Relaxed structures: Fm-3m Cu(100) on R-3 CaSnF6(11-20)

7 cells of Cu(100) on 1 of CaSnF6(11-20), with [01-3] along [1-10-1]; the film is strained by +4.5% and −2.4% in the plane and −0.9% along its normal. The learned potential PET-MAD placed the film on the substrate, for up to three pairs of terminations. DFT then relaxed up to 6 Å on each side of the interface, with the rest of the substrate held and the rest of the film rigid, and the same atoms of each slab alone.

The interface (7 Ca, 49 Cu, 42 F and 7 Sn atoms), relaxed in r2SCAN+rVV10:
105
Lattice="5.8886 0 0 1.3384 7.7252 0 0 0 44.8" pbc="T T F"
F 5.75 2.281 7.215
F 6.74 5.522 7.646
F 2.414 3.147 7.652
Ca 5.861 0.171 8.371
Sn 0.735 3.66 8.429
F 4.878 4.221 9.147
F 3.23 7.224 9.264
F 0.546 1.98 9.566
F 1.681 4.425 10.014
F 5.906 7.121 9.96
F 3.313 1.72 10.139
Ca 3.604 3.784 10.945
Sn 4.259 7.683 10.911
F 3.997 5.879 11.626
F 1.267 0.508 11.816
F 5.514 3.269 12.038
F 3.994 0.483 12.48
F 2.376 3.267 12.799
F 6.863 5.648 12.806
Ca 0 0 13.6
Sn 0.669 3.863 13.6
F 0.364 2.077 14.394
F 4.851 4.458 14.401
F 3.274 7.136 14.593
F 1.678 4.452 15.195
F 3.249 1.785 15.394
F 5.99 7.13 15.387
Sn 2.944 0 16.188
Ca 3.614 3.863 16.188
F 1.237 0.595 16.989
F 3.978 5.94 16.982
F 5.549 3.273 17.181
F 3.953 0.59 17.783
F 2.376 3.267 17.975
F 6.863 5.648 17.982
Ca 0 0 18.776
Sn 0.669 3.863 18.776
F 4.85 4.469 19.541
F 6.24 2.086 19.566
F 3.189 7.167 19.942
F 1.663 4.46 20.358
F 5.954 7.149 20.548
F 3.221 1.737 20.689
Ca 3.614 3.866 21.306
Sn 4.307 7.686 21.488
F 4.08 5.868 22.205
F 5.464 3.318 22.411
F 1.337 0.44 22.493
F 2.282 3.151 22.908
F 4.037 0.471 23.079
F 1.054 5.706 23.12
Sn 0.746 3.888 23.89
Ca 7.214 7.659 24.208
F 0.458 2.08 24.699
F 5.174 4.636 24.954
F 2.083 4.454 25.222
Cu 5.314 5.11 27.145
Cu 2.949 0.629 27.195
Cu 0.611 1.686 27.195
Cu 4.167 2.803 27.227
Cu 1.84 3.935 27.227
Cu 2.984 6.254 27.212
Cu 6.575 7.288 27.24
Cu 2.365 2.301 28.921
Cu 5.926 3.414 28.881
Cu 3.596 4.518 28.899
Cu 1.244 5.603 28.918
Cu 4.809 6.704 28.933
Cu 1.145 0.104 28.963
Cu 4.698 1.204 28.956
Cu 2.921 0.65 30.695
Cu 0.584 1.767 30.694
Cu 4.142 2.868 30.692
Cu 1.812 3.958 30.688
Cu 5.37 5.051 30.693
Cu 3.034 6.155 30.692
Cu 6.59 7.262 30.692
Cu 1.142 0.096 32.455
Cu 4.698 1.2 32.455
Cu 2.365 2.303 32.455
Cu 5.921 3.407 32.455
Cu 3.589 4.51 32.455
Cu 1.256 5.614 32.455
Cu 4.813 6.718 32.455
Cu 2.921 0.648 34.192
Cu 0.588 1.752 34.192
Cu 4.144 2.856 34.192
Cu 1.812 3.959 34.192
Cu 5.368 5.063 34.192
Cu 3.035 6.167 34.192
Cu 6.592 7.27 34.192
Cu 1.139 0.095 35.955
Cu 4.695 1.199 35.955
Cu 2.362 2.302 35.955
Cu 5.918 3.406 35.955
Cu 3.586 4.509 35.955
Cu 1.253 5.613 35.955
Cu 4.809 6.717 35.955
Cu 2.917 0.646 37.656
Cu 0.585 1.75 37.656
Cu 4.141 2.853 37.656
Cu 1.808 3.957 37.656
Cu 5.364 5.061 37.656
Cu 3.032 6.164 37.656
Cu 6.588 7.268 37.656

The slab of R-3 CaSnF6(11-20) alone (7 Ca, 42 F and 7 Sn atoms), relaxed in r2SCAN+rVV10:
56
Lattice="5.8886 0 0 1.3384 7.7252 0 0 0 32" pbc="T T F"
F 5.75 2.281 7.024
F 2.414 3.147 7.461
F 6.74 5.522 7.455
Ca 5.861 0.171 8.18
Sn 0.735 3.66 8.238
F 4.878 4.221 8.956
F 3.23 7.224 9.073
F 0.546 1.98 9.375
F 1.681 4.425 9.823
F 5.906 7.121 9.769
F 3.313 1.72 9.948
Sn 4.259 7.683 10.72
Ca 3.604 3.784 10.754
F 3.997 5.879 11.435
F 1.267 0.508 11.625
F 5.514 3.269 11.847
F 3.994 0.483 12.289
F 2.376 3.267 12.608
F 6.863 5.648 12.615
Ca 0 0 13.409
Sn 0.669 3.863 13.409
F 0.364 2.077 14.203
F 4.851 4.458 14.21
F 3.274 7.136 14.402
F 1.678 4.452 15.004
F 3.249 1.785 15.203
F 5.99 7.13 15.196
Sn 2.944 0 15.997
Ca 3.614 3.863 15.997
F 1.237 0.595 16.798
F 3.978 5.94 16.791
F 5.549 3.273 16.99
F 3.953 0.59 17.592
F 2.376 3.267 17.784
F 6.863 5.648 17.791
Ca 0 0 18.585
Sn 0.669 3.863 18.585
F 0.368 2.076 19.359
F 4.875 4.462 19.42
F 3.232 7.242 19.709
F 1.717 4.45 20.141
F 5.959 7.222 20.37
F 3.227 1.841 20.562
Ca 3.617 3.937 21.245
Sn 2.969 0.039 21.274
F 3.912 6.004 22.048
F 1.327 0.607 22.225
F 5.545 3.295 22.163
F 6.668 5.734 22.611
F 4.009 0.5 22.911
F 2.348 3.494 23.04
Sn 6.488 4.054 23.744
Ca 1.371 7.536 23.808
F 0.481 2.194 24.52
F 4.815 4.58 24.519
F 1.482 5.415 24.957

The strained slab of Fm-3m Cu(100) alone (49 Cu atoms), relaxed in r2SCAN+rVV10:
49
Lattice="5.8886 0 0 1.3384 7.7252 0 0 0 24" pbc="T T F"
Cu 2.92 0.649 6.763
Cu 0.59 1.75 6.764
Cu 4.146 2.854 6.764
Cu 1.814 3.957 6.764
Cu 5.371 5.06 6.764
Cu 3.036 6.165 6.763
Cu 6.592 7.27 6.763
Cu 1.144 0.095 8.474
Cu 4.699 1.199 8.474
Cu 2.368 2.302 8.475
Cu 5.924 3.406 8.475
Cu 3.591 4.51 8.473
Cu 1.258 5.614 8.473
Cu 4.814 6.717 8.472
Cu 2.922 0.647 10.241
Cu 0.59 1.751 10.241
Cu 4.146 2.855 10.241
Cu 1.813 3.958 10.24
Cu 5.369 5.062 10.24
Cu 3.037 6.165 10.241
Cu 6.593 7.269 10.241
Cu 1.145 0.096 12.001
Cu 4.701 1.199 12.001
Cu 2.368 2.303 12.001
Cu 5.924 3.407 12.001
Cu 3.592 4.51 12.001
Cu 1.259 5.614 12.001
Cu 4.815 6.717 12.001
Cu 2.924 0.648 13.738
Cu 0.591 1.752 13.738
Cu 4.147 2.856 13.738
Cu 1.815 3.959 13.738
Cu 5.371 5.063 13.738
Cu 3.038 6.166 13.738
Cu 6.594 7.27 13.738
Cu 1.141 0.095 15.501
Cu 4.697 1.199 15.501
Cu 2.365 2.302 15.501
Cu 5.921 3.406 15.501
Cu 3.589 4.509 15.501
Cu 1.256 5.613 15.501
Cu 4.812 6.717 15.501
Cu 2.92 0.646 17.202
Cu 0.588 1.75 17.202
Cu 4.144 2.853 17.202
Cu 1.811 3.957 17.202
Cu 5.367 5.061 17.202
Cu 3.035 6.164 17.202
Cu 6.591 7.268 17.202
